Relaxed structures from a DFT study of Sn at the coincidence interface of Cu(111) with Ta-terminated rock-salt TaN(111)

They can include metastable forms and reference structures, such as a clean host or a free molecule. Learned potentials proposed many of the starting structures, and made any amorphous part.

A periodic cell (Cu90N27SnTa36), relaxed in r2SCAN with the first 31 atoms held:
154
Lattice="8.849 2.1896 0 -6.3207 6.5687 0 -0.1344 -0.0832 24.7872" pbc="T T T"
N 7.215 2.768 20.003
N 2.068 4.055 20.027
N 5.17 4.877 20.002
N -0.067 6.263 20.035
N 3.069 7.155 19.972
N 1.239 1.227 20.11
N 4.241 1.917 20.127
N -2.952 5.534 20.111
N -0.879 3.367 20.163
Ta 1.726 5.855 21.244
Ta 2.958 0.715 21.276
Ta 5.993 1.456 21.348
Ta 3.802 3.659 21.331
Ta 0.859 2.966 21.392
Ta -4.254 4.325 21.374
Ta -1.238 5.134 21.383
Ta -6.3 6.526 21.372
Ta -2.135 2.138 21.494
Cu 2.815 2.217 23.488
Cu 1.881 4.418 23.471
Cu -4.516 6.466 23.514
Cu 0.386 6.465 23.469
Cu 2.893 6.743 23.49
Cu -1.986 6.762 23.5
Cu 0.352 1.827 23.629
Cu 7.64 2.165 23.6
Cu 5.226 2.514 23.591
Cu -0.539 4.129 23.614
Cu -2.955 4.54 23.603
Cu 4.375 4.782 23.573
Cu -2.065 2.259 23.967
Cu 3.15 3.792 0.802
Cu -0.696 5.92 0.81
Cu 1.835 5.962 0.791
Cu 3.055 8.189 0.811
Cu 1.859 1.554 0.882
Cu 4.328 1.592 0.872
Cu 0.657 3.704 0.899
Cu -3.197 6.001 0.881
Cu 4.385 6.069 0.869
Cu 0.467 8.12 0.886
Cu -0.692 1.536 1.031
Cu -1.917 3.817 1.028
Cu 5.585 3.799 1.009
Cu 1.856 3.038 2.945
Cu 0.563 5.238 2.893
Cu 3.089 5.239 2.882
Cu -4.51 5.262 2.931
Cu -0.728 7.407 2.949
Cu 1.816 7.421 2.891
Cu 0.583 0.847 2.982
Cu 3.087 0.858 2.979
Cu 4.334 3.032 2.974
Cu 6.866 3.024 2.998
Cu -0.678 3.052 2.994
Cu -1.976 5.268 2.981
Cu 5.603 5.259 2.987
Cu -1.976 2.318 5.008
Cu 0.565 2.313 5.017
Cu 5.597 2.3 5.034
Cu 8.14 2.291 5.009
Cu -3.266 4.525 5.013
Cu -0.717 4.53 4.996
Cu 1.816 4.511 4.969
Cu 4.331 4.507 4.996
Cu -4.513 6.684 5.048
Cu 0.546 6.688 4.983
Cu 3.064 6.689 4.973
Cu 3.079 2.308 5.051
Cu -1.994 6.703 5.063
Cu -0.718 1.554 7.029
Cu -2.01 3.811 7.009
Cu 0.525 3.807 7.008
Cu 5.585 3.786 7.037
Cu 1.802 1.547 7.094
Cu 3.07 3.797 7.058
Cu -3.266 5.966 7.144
Cu -0.724 5.993 7.092
Cu 1.797 5.968 7.065
Cu 4.295 5.977 7.051
Cu 0.545 8.119 7.062
Cu 3.066 8.12 7.106
Cu 4.34 1.589 7.156
Cu -0.808 3.048 8.976
Cu 6.815 2.999 9.012
Cu 5.558 5.302 9.025
Cu 0.47 0.715 9.204
Cu 4.335 3.133 9.175
Cu -1.924 5.278 9.154
Cu 0.512 5.319 9.184
Cu 3.067 5.325 9.217
Cu 1.773 7.398 9.198
Cu 3.106 0.811 9.272
Sn 1.718 3.04 9.293
Cu -4.489 5.213 9.25
Cu -0.713 7.482 9.272
Cu -2.016 2.275 10.846
Cu 7.684 2.182 11.28
Cu 5.318 2.589 11.323
Cu -0.413 4.177 11.255
Cu -2.814 4.559 11.267
Cu 4.468 4.901 11.318
Cu 0.365 1.875 11.377
Cu -4.383 6.536 11.375
Cu 0.478 6.505 11.415
Cu -1.884 6.816 11.38
Cu 2.98 6.858 11.397
Cu 2.912 2.29 11.453
Cu 2.027 4.55 11.477
Ta -1.918 2.348 13.317
Ta 0.212 0.145 13.478
Ta -4.077 4.545 13.487
Ta -1.128 5.254 13.516
Ta 3.114 0.856 13.586
Ta 6.008 1.516 13.553
Ta 1.031 3.063 13.562
Ta 3.916 3.702 13.559
Ta 1.825 5.954 13.702
N 5.711 3.345 14.658
N 1.453 7.805 14.742
N -0.325 1.821 14.763
N -2.389 3.961 14.755
N 3.655 5.484 14.762
N -4.491 6.191 14.826
N 0.41 4.623 14.921
N 2.627 2.48 14.96
N -1.606 6.877 14.953
Ta 2.262 4.324 15.998
Ta 0.219 6.471 16.004
Ta 7.249 2.81 16.15
Ta 3.061 7.147 16.15
Ta 1.248 1.195 16.203
Ta 4.474 2.17 16.16
Ta -0.872 3.362 16.208
Ta 5.234 4.922 16.15
Ta -2.94 5.55 16.204
N 3.116 0.862 17.19
N 1.024 3.05 17.269
N -1.098 5.263 17.269
N 3.761 3.783 17.456
N 1.739 5.869 17.502
N -0.281 7.966 17.474
N -0.028 -0.034 17.604
N -4.229 4.33 17.595
N -2.11 2.156 17.681
Ta -0.271 1.839 18.716
Ta 2.55 2.353 18.705
Ta 5.407 3.081 18.709
Ta -2.368 4.01 18.71
Ta 0.355 4.535 18.707
Ta -4.468 6.221 18.667
Ta -1.751 6.8 18.71
Ta 3.379 5.324 18.893
Ta 1.25 7.528 18.902

A periodic cell (Cu90N27SnTa36), relaxed in r2SCAN with the first 31 atoms held:
154
Lattice="8.849 2.1896 0 -6.3207 6.5687 0 -0.1344 -0.0832 24.7872" pbc="T T T"
N 7.215 2.768 20.003
N 2.068 4.055 20.027
N 5.17 4.877 20.002
N -0.067 6.263 20.035
N 3.069 7.155 19.972
N 1.239 1.227 20.11
N 4.241 1.917 20.127
N -2.952 5.534 20.111
N -0.879 3.367 20.163
Ta 1.726 5.855 21.244
Ta 2.958 0.715 21.276
Ta 5.993 1.456 21.348
Ta 3.802 3.659 21.331
Ta 0.859 2.966 21.392
Ta -4.254 4.325 21.374
Ta -1.238 5.134 21.383
Ta -6.3 6.526 21.372
Ta -2.135 2.138 21.494
Cu 2.815 2.217 23.488
Cu 1.881 4.418 23.471
Cu -4.516 6.466 23.514
Cu 0.386 6.465 23.469
Cu 2.893 6.743 23.49
Cu -1.986 6.762 23.5
Cu 0.352 1.827 23.629
Cu 7.64 2.165 23.6
Cu 5.226 2.514 23.591
Cu -0.539 4.129 23.614
Cu -2.955 4.54 23.603
Cu 4.375 4.782 23.573
Cu -2.065 2.259 23.967
Cu 3.162 3.79 0.796
Cu -0.684 5.916 0.805
Cu 1.846 5.959 0.782
Cu 3.068 8.187 0.807
Cu 1.874 1.549 0.882
Cu 4.338 1.589 0.872
Cu 0.674 3.695 0.889
Cu -3.182 6.001 0.882
Cu 4.4 6.072 0.861
Cu 0.475 8.115 0.875
Cu -0.678 1.531 1.022
Cu -1.901 3.816 1.023
Cu 5.594 3.796 1.003
Cu 1.882 3.033 2.944
Cu 0.588 5.224 2.877
Cu 3.11 5.242 2.865
Cu -4.485 5.263 2.928
Cu -0.708 7.397 2.935
Cu 1.832 7.418 2.869
Cu 0.61 0.841 2.974
Cu 3.112 0.854 2.993
Cu -0.652 3.042 2.98
Cu 4.349 3.028 2.966
Cu 6.883 3.017 2.975
Cu -1.949 5.265 2.979
Cu 5.622 5.258 2.972
Cu 3.082 6.705 4.946
Cu -1.952 2.31 4.973
Cu 0.606 2.308 5.004
Cu 5.615 2.285 4.995
Cu 8.165 2.289 4.973
Cu -3.23 4.527 4.997
Cu -0.672 4.512 4.983
Cu 1.865 4.51 4.956
Cu 4.347 4.508 4.972
Cu 0.573 6.661 4.95
Cu 3.11 2.307 5.077
Cu -4.478 6.692 5.071
Cu -1.956 6.69 5.078
Cu -0.676 1.555 6.974
Cu -1.95 3.793 6.977
Cu 0.636 3.799 6.989
Cu 5.599 3.765 6.969
Cu 4.3 5.998 6.977
Cu 0.569 8.071 6.973
Cu 3.103 3.783 7.108
Cu -0.679 5.948 7.104
Cu -5.764 5.952 7.102
Cu 1.836 5.956 7.053
Cu 1.839 1.584 7.163
Cu 4.375 1.572 7.168
Cu -3.23 5.955 7.161
Cu 6.853 2.891 8.865
Cu -0.569 3.07 8.882
Cu 5.516 5.324 8.874
Cu 0.537 0.774 9.181
Cu 1.819 3.037 9.241
Cu 4.316 3.095 9.182
Cu -4.491 5.216 9.239
Cu -1.885 5.237 9.172
Cu 0.611 5.234 9.18
Cu 3.067 5.254 9.185
Cu 1.82 7.369 9.174
Cu 3.099 0.847 9.264
Cu -0.688 7.417 9.252
Sn -1.986 2.282 10.722
Cu 0.51 1.974 11.312
Cu 7.783 2.144 11.267
Cu 5.321 2.484 11.326
Cu -0.417 4.277 11.257
Cu -2.919 4.617 11.292
Cu 4.386 4.852 11.303
Cu 2.939 2.316 11.361
Cu 1.967 4.501 11.387
Cu 0.482 6.542 11.401
Cu -4.431 6.565 11.355
Cu -1.899 6.778 11.368
Cu 3.002 6.815 11.393
Ta -1.949 2.351 13.371
Ta 0.211 0.166 13.49
Ta -4.111 4.541 13.534
Ta -1.157 5.265 13.537
Ta 3.096 0.872 13.558
Ta 5.998 1.506 13.586
Ta 1.02 3.075 13.565
Ta 3.897 3.689 13.552
Ta 1.811 5.942 13.679
N 5.683 3.34 14.692
N 1.459 7.8 14.733
N -0.333 1.828 14.787
N -2.401 3.97 14.783
N 3.633 5.465 14.785
N -4.493 6.213 14.83
N 0.387 4.633 14.92
N 2.626 2.485 14.958
N -1.633 6.886 14.956
Ta 2.233 4.326 15.987
Ta 0.206 6.481 16.005
Ta 3.053 7.157 16.144
Ta 1.244 1.2 16.211
Ta 4.468 2.162 16.177
Ta 7.241 2.8 16.164
Ta -0.876 3.369 16.228
Ta 5.237 4.928 16.17
Ta -2.951 5.56 16.216
N 3.105 0.867 17.2
N 1.022 3.052 17.279
N -1.105 5.274 17.271
N 3.75 3.79 17.441
N 1.737 5.875 17.497
N -0.285 7.961 17.489
N -0.029 -0.036 17.605
N -4.24 4.333 17.594
N -2.108 2.149 17.687
Ta -0.271 1.838 18.717
Ta 2.554 2.361 18.709
Ta 5.398 3.084 18.706
Ta -2.373 4.007 18.712
Ta 0.352 4.54 18.71
Ta -4.472 6.219 18.668
Ta -1.755 6.801 18.715
Ta 3.379 5.319 18.891
Ta 1.25 7.53 18.912

A slab (Cu91N27SnTa36), relaxed in r2SCAN with the first 31 atoms held:
155
Lattice="8.849 2.1896 0 -6.3207 6.5687 0 0 0 35.55" pbc="T T F"
N 3.069 7.155 13.028
N 7.215 2.768 13.059
N 2.068 4.055 13.083
N 5.17 4.877 13.058
N -0.067 6.263 13.091
N 1.239 1.227 13.166
N 4.241 1.917 13.184
N -0.879 3.367 13.219
N -2.952 5.534 13.167
Ta 1.726 5.855 14.301
Ta -3.363 7.284 14.332
Ta 0.859 2.966 14.448
Ta 3.802 3.659 14.387
Ta -1.238 5.134 14.439
Ta 4.595 6.515 14.43
Ta -0.328 8.025 14.405
Ta 2.549 8.716 14.428
Ta 6.714 4.328 14.551
Cu 2.815 2.217 16.544
Cu 1.881 4.418 16.527
Cu 0.386 6.465 16.525
Cu 2.893 6.743 16.546
Cu 5.226 2.514 16.648
Cu 4.375 4.782 16.629
Cu -4.516 6.466 16.57
Cu -1.986 6.762 16.557
Cu 0.352 1.827 16.685
Cu 7.64 2.165 16.657
Cu -0.539 4.129 16.67
Cu -2.955 4.54 16.66
Cu -2.065 2.259 17.023
Sn -1.334 3.732 4.263
Ta 0.171 0.061 6.545
Ta -2.023 2.229 6.522
Ta -4.066 4.487 6.493
Ta 3.11 0.853 6.564
Ta 5.984 1.538 6.606
Ta 1.02 3.023 6.561
Ta 3.904 3.707 6.595
Ta -1.108 5.28 6.603
Ta 1.837 5.948 6.752
N -0.302 1.802 7.779
N -2.402 3.958 7.8
N 3.684 5.467 7.841
N -4.478 6.18 7.805
N 5.594 3.248 7.852
N 0.367 4.515 7.921
N 1.394 7.809 7.864
N 2.64 2.459 7.954
N -1.627 6.939 7.983
Ta 2.213 4.318 8.976
Ta 0.214 6.38 8.982
Ta 1.224 1.177 9.197
Ta 7.291 2.855 9.233
Ta -0.876 3.336 9.25
Ta 5.248 4.946 9.243
Ta -2.958 5.533 9.21
Ta 3.081 7.163 9.181
Ta 4.412 2.129 9.295
N 3.062 0.82 10.239
N 1.027 3.032 10.295
N -1.113 5.251 10.299
N 3.731 3.814 10.469
N 1.743 5.874 10.508
N -0.243 7.953 10.458
N 4.619 6.549 10.649
N 2.525 8.725 10.657
N 6.73 4.343 10.777
Ta 2.562 2.371 11.745
Ta 5.385 3.068 11.736
Ta 0.357 4.537 11.747
Ta -4.451 6.238 11.737
Ta -1.727 6.819 11.741
Ta -0.273 1.849 11.771
Ta -2.359 4.013 11.766
Ta 3.378 5.317 11.929
Ta 1.244 7.533 11.939
Cu 1.713 5.866 18.647
Cu 1.737 1.461 18.728
Cu 4.21 1.498 18.719
Cu 3.026 3.698 18.651
Cu -0.818 5.826 18.661
Cu -3.319 5.903 18.73
Cu 4.263 5.966 18.727
Cu 0.354 8.024 18.736
Cu 2.937 8.091 18.666
Cu 0.53 3.611 18.751
Cu -0.814 1.442 18.878
Cu -2.039 3.72 18.883
Cu 5.466 3.702 18.861
Cu 2.973 5.132 20.748
Cu 0.47 0.743 20.833
Cu 2.977 0.754 20.818
Cu 1.734 2.936 20.801
Cu 4.22 2.932 20.825
Cu 0.447 5.132 20.759
Cu -4.614 5.151 20.792
Cu -2.082 5.16 20.841
Cu -0.833 7.308 20.795
Cu 1.709 7.319 20.754
Cu -0.797 2.943 20.861
Cu 6.757 2.924 20.856
Cu 5.492 5.149 20.854
Cu 1.704 4.396 22.845
Cu 0.444 6.584 22.846
Cu 2.969 6.578 22.84
Cu -2.086 2.202 22.899
Cu 0.45 2.2 22.889
Cu 2.967 2.2 22.889
Cu 5.492 2.198 22.885
Cu 8.034 2.193 22.874
Cu -3.352 4.4 22.887
Cu -0.818 4.402 22.882
Cu 4.224 4.392 22.874
Cu -4.608 6.577 22.887
Cu -2.086 6.59 22.893
Cu -0.825 1.466 24.945
Cu -2.089 3.664 24.946
Cu 0.44 3.662 24.935
Cu 2.96 3.663 24.935
Cu 5.489 3.662 24.944
Cu -0.822 5.855 24.937
Cu 1.702 5.851 24.918
Cu 4.228 5.851 24.933
Cu 0.438 8.039 24.933
Cu 2.968 8.033 24.935
Cu 1.702 1.468 24.951
Cu 4.229 1.474 24.953
Cu -3.351 5.851 24.952
Cu 0.435 0.728 27
Cu -0.828 2.921 26.996
Cu 1.697 2.922 26.998
Cu 4.222 2.925 27
Cu 6.753 2.922 26.996
Cu -4.622 5.11 26.999
Cu -2.089 5.114 27.001
Cu 0.437 5.113 26.99
Cu 2.96 5.113 26.99
Cu 5.49 5.114 26.997
Cu -3.358 7.301 27.007
Cu -0.828 7.303 26.999
Cu 1.698 7.3 26.99
Cu -2.095 2.19 29.037
Cu 0.433 2.188 29.039
Cu 2.961 2.189 29.044
Cu 5.49 2.191 29.039
Cu 8.018 2.188 29.037
Cu -3.357 4.38 29.04
Cu -0.828 4.379 29.038
Cu 1.698 4.379 29.036
Cu 4.225 4.38 29.038
Cu -4.623 6.567 29.044
Cu -2.092 6.569 29.044
Cu 0.436 6.568 29.036
Cu 2.962 6.568 29.035

A slab (Cu91N27SnTa36), relaxed in r2SCAN with the first 31 atoms held:
155
Lattice="8.849 2.1896 0 -6.3207 6.5687 0 0 0 35.55" pbc="T T F"
N 3.069 7.155 13.028
N 7.215 2.768 13.059
N 2.068 4.055 13.083
N 5.17 4.877 13.058
N -0.067 6.263 13.091
N 1.239 1.227 13.166
N 4.241 1.917 13.184
N -0.879 3.367 13.219
N -2.952 5.534 13.167
Ta 1.726 5.855 14.301
Ta -3.363 7.284 14.332
Ta 0.859 2.966 14.448
Ta 3.802 3.659 14.387
Ta -1.238 5.134 14.439
Ta 4.595 6.515 14.43
Ta -0.328 8.025 14.405
Ta 2.549 8.716 14.428
Ta 6.714 4.328 14.551
Cu 2.815 2.217 16.544
Cu 1.881 4.418 16.527
Cu 0.386 6.465 16.525
Cu 2.893 6.743 16.546
Cu 5.226 2.514 16.648
Cu 4.375 4.782 16.629
Cu -4.516 6.466 16.57
Cu -1.986 6.762 16.557
Cu 0.352 1.827 16.685
Cu 7.64 2.165 16.657
Cu -0.539 4.129 16.67
Cu -2.955 4.54 16.66
Cu -2.065 2.259 17.023
Sn -0.524 2.898 4.262
Ta 0.133 0.131 6.487
Ta -2.049 2.261 6.523
Ta -4.129 4.529 6.539
Ta 3.097 0.871 6.562
Ta 5.974 1.554 6.592
Ta 1.037 3.054 6.601
Ta 3.894 3.721 6.61
Ta -1.137 5.267 6.562
Ta 1.818 5.971 6.749
N -0.333 1.814 7.794
N -2.409 3.995 7.782
N -4.513 6.216 7.802
N 1.412 7.829 7.827
N 5.586 3.256 7.854
N 0.329 4.56 7.92
N 3.659 5.461 7.871
N 2.671 2.465 7.981
N -1.635 6.906 7.954
Ta 2.186 4.325 8.979
Ta 0.21 6.413 8.979
Ta 1.21 1.187 9.201
Ta 7.28 2.836 9.24
Ta -0.896 3.36 9.249
Ta 5.266 4.965 9.231
Ta -2.972 5.545 9.2
Ta 3.08 7.168 9.184
Ta 4.42 2.116 9.296
N 3.053 0.826 10.239
N 1.014 3.041 10.3
N -1.122 5.267 10.291
N 3.747 3.82 10.445
N 1.74 5.875 10.509
N -0.246 7.943 10.48
N 4.622 6.548 10.651
N 2.527 8.724 10.66
N 6.73 4.341 10.772
Ta 2.566 2.38 11.741
Ta 5.388 3.063 11.736
Ta 0.353 4.54 11.746
Ta -4.448 6.237 11.738
Ta -1.734 6.817 11.744
Ta -0.271 1.849 11.769
Ta -2.358 4.009 11.767
Ta 3.38 5.317 11.926
Ta 1.243 7.531 11.941
Cu 1.716 5.871 18.647
Cu 1.74 1.466 18.728
Cu 4.213 1.503 18.72
Cu 3.03 3.702 18.651
Cu -0.815 5.831 18.662
Cu -3.316 5.909 18.729
Cu 4.267 5.971 18.726
Cu 0.357 8.029 18.738
Cu 2.94 8.096 18.665
Cu 0.534 3.616 18.751
Cu -0.811 1.447 18.878
Cu -2.035 3.725 18.882
Cu 5.469 3.706 18.862
Cu 2.979 5.14 20.748
Cu 0.475 0.751 20.833
Cu 2.983 0.762 20.818
Cu 1.74 2.944 20.801
Cu 4.225 2.94 20.826
Cu 0.453 5.14 20.76
Cu -4.609 5.159 20.791
Cu -2.076 5.168 20.84
Cu -0.828 7.316 20.797
Cu 1.715 7.327 20.755
Cu 6.762 2.932 20.857
Cu -0.792 2.952 20.861
Cu 5.498 5.157 20.854
Cu 1.711 4.406 22.845
Cu 0.452 6.594 22.846
Cu 2.977 6.588 22.84
Cu -2.079 2.213 22.899
Cu 0.457 2.21 22.889
Cu 2.973 2.21 22.889
Cu 5.498 2.208 22.886
Cu 8.041 2.203 22.875
Cu -3.345 4.41 22.887
Cu -0.811 4.412 22.881
Cu 4.231 4.402 22.874
Cu -4.601 6.587 22.887
Cu -2.079 6.6 22.892
Cu -0.817 1.478 24.945
Cu -2.081 3.675 24.946
Cu 0.448 3.673 24.934
Cu 2.968 3.674 24.935
Cu 5.497 3.673 24.944
Cu -0.814 5.866 24.937
Cu 1.71 5.862 24.918
Cu 4.236 5.862 24.932
Cu 2.976 8.044 24.935
Cu 0.446 8.05 24.933
Cu 1.71 1.479 24.951
Cu 4.237 1.485 24.953
Cu -3.344 5.862 24.952
Cu 0.444 0.74 27
Cu 2.971 0.744 27.007
Cu -0.82 2.933 26.996
Cu 1.705 2.934 26.998
Cu 4.231 2.936 27
Cu 6.761 2.934 26.996
Cu -4.613 5.122 26.999
Cu -2.081 5.126 27.001
Cu 0.445 5.125 26.99
Cu 2.969 5.125 26.99
Cu 5.498 5.126 26.996
Cu -0.82 7.315 26.999
Cu 1.706 7.312 26.99
Cu -2.087 2.201 29.037
Cu 0.442 2.199 29.039
Cu 2.969 2.201 29.044
Cu 5.498 2.203 29.039
Cu 8.026 2.2 29.037
Cu -3.349 4.391 29.04
Cu -0.82 4.39 29.037
Cu 1.706 4.391 29.035
Cu 4.234 4.392 29.038
Cu -4.614 6.578 29.044
Cu -2.084 6.581 29.043
Cu 0.444 6.58 29.035
Cu 2.97 6.579 29.035

A slab (Cu91N27SnTa36), relaxed in r2SCAN with the first 31 atoms held:
155
Lattice="8.849 2.1896 0 -6.3207 6.5687 0 0 0 35.55" pbc="T T F"
N 3.069 7.155 13.028
N 7.215 2.768 13.059
N 2.068 4.055 13.083
N 5.17 4.877 13.058
N -0.067 6.263 13.091
N 1.239 1.227 13.166
N 4.241 1.917 13.184
N -0.879 3.367 13.219
N -2.952 5.534 13.167
Ta 1.726 5.855 14.301
Ta -3.363 7.284 14.332
Ta 0.859 2.966 14.448
Ta 3.802 3.659 14.387
Ta -1.238 5.134 14.439
Ta 4.595 6.515 14.43
Ta -0.328 8.025 14.405
Ta 2.549 8.716 14.428
Ta 6.714 4.328 14.551
Cu 2.815 2.217 16.544
Cu 1.881 4.418 16.527
Cu 0.386 6.465 16.525
Cu 2.893 6.743 16.546
Cu 5.226 2.514 16.648
Cu 4.375 4.782 16.629
Cu -4.516 6.466 16.57
Cu -1.986 6.762 16.557
Cu 0.352 1.827 16.685
Cu 7.64 2.165 16.657
Cu -0.539 4.129 16.67
Cu -2.955 4.54 16.66
Cu -2.065 2.259 17.023
Sn 6.369 2.95 4.282
Ta 0.202 0.121 6.491
Ta -1.938 2.38 6.539
Ta -4.075 4.548 6.528
Ta 3.106 0.869 6.581
Ta 1.023 3.047 6.597
Ta 3.924 3.729 6.569
Ta -1.123 5.245 6.616
Ta 5.999 1.505 6.651
Ta 1.861 5.973 6.764
N -0.29 1.797 7.822
N 5.657 3.32 7.758
N 3.706 5.467 7.837
N -4.48 6.213 7.838
N 1.458 7.852 7.828
N -2.429 4.025 7.873
N 2.636 2.486 7.966
N 0.356 4.55 7.975
N -1.666 6.854 7.999
Ta 2.233 4.335 8.982
Ta 0.216 6.439 8.987
Ta 1.244 1.2 9.241
Ta 4.457 2.158 9.229
Ta 7.25 2.842 9.226
Ta 5.243 4.91 9.246
Ta 3.072 7.146 9.166
Ta -0.878 3.349 9.27
Ta -2.952 5.58 9.273
N 3.092 0.875 10.253
N 1.029 3.057 10.314
N -1.092 5.26 10.315
N 3.736 3.784 10.475
N 1.743 5.877 10.51
N -0.271 7.954 10.485
N 4.612 6.526 10.641
N 2.511 8.724 10.633
N 6.74 4.34 10.78
Ta -4.466 6.22 11.72
Ta -0.268 1.846 11.77
Ta 2.555 2.362 11.758
Ta 5.4 3.078 11.751
Ta -2.366 4.01 11.76
Ta 0.364 4.543 11.763
Ta -1.741 6.811 11.755
Ta 3.384 5.316 11.927
Ta 1.24 7.537 11.934
Cu 1.717 5.872 18.647
Cu 1.74 1.467 18.729
Cu 4.213 1.504 18.72
Cu 3.03 3.704 18.652
Cu -0.814 5.832 18.661
Cu -3.316 5.91 18.729
Cu 4.267 5.972 18.726
Cu 0.357 8.031 18.738
Cu 2.94 8.097 18.665
Cu 0.534 3.617 18.751
Cu -0.811 1.449 18.879
Cu -2.035 3.726 18.882
Cu 5.469 3.707 18.862
Cu 2.979 5.142 20.748
Cu 0.476 0.753 20.833
Cu 2.983 0.764 20.819
Cu 1.74 2.946 20.802
Cu 4.225 2.942 20.827
Cu 0.453 5.142 20.76
Cu -4.608 5.161 20.791
Cu -2.076 5.17 20.84
Cu -0.828 7.317 20.797
Cu 1.715 7.329 20.755
Cu 6.762 2.934 20.858
Cu -0.791 2.954 20.861
Cu 5.498 5.159 20.854
Cu 1.712 4.408 22.846
Cu 0.452 6.596 22.846
Cu 2.977 6.59 22.84
Cu -2.079 2.215 22.9
Cu 0.457 2.212 22.889
Cu 2.974 2.212 22.89
Cu 5.499 2.211 22.886
Cu 8.041 2.205 22.875
Cu -3.345 4.412 22.887
Cu -0.81 4.415 22.882
Cu 4.231 4.404 22.875
Cu -4.601 6.59 22.887
Cu -2.079 6.603 22.893
Cu -0.816 1.48 24.946
Cu -2.08 3.678 24.947
Cu 0.448 3.676 24.935
Cu 2.969 3.677 24.936
Cu 5.498 3.676 24.945
Cu -0.813 5.869 24.937
Cu 1.711 5.865 24.918
Cu 4.237 5.865 24.933
Cu 2.976 8.047 24.935
Cu 0.447 8.053 24.934
Cu 1.711 1.482 24.951
Cu 4.237 1.488 24.954
Cu -3.343 5.865 24.952
Cu 0.444 0.743 27
Cu 2.972 0.747 27.008
Cu -0.819 2.936 26.996
Cu 1.706 2.937 26.998
Cu 4.231 2.939 27.001
Cu 6.762 2.937 26.996
Cu -4.613 5.125 26.999
Cu -2.081 5.129 27.002
Cu 0.446 5.128 26.99
Cu 2.969 5.128 26.99
Cu 5.498 5.129 26.997
Cu -0.819 7.318 26.999
Cu 1.707 7.315 26.99
Cu -2.086 2.205 29.037
Cu 0.442 2.203 29.039
Cu 2.97 2.204 29.044
Cu 5.499 2.206 29.04
Cu 8.027 2.203 29.037
Cu -3.348 4.395 29.04
Cu -0.819 4.394 29.038
Cu 1.707 4.394 29.036
Cu 4.234 4.396 29.039
Cu -4.614 6.582 29.044
Cu -2.083 6.584 29.044
Cu 0.445 6.583 29.036
Cu 2.971 6.583 29.036
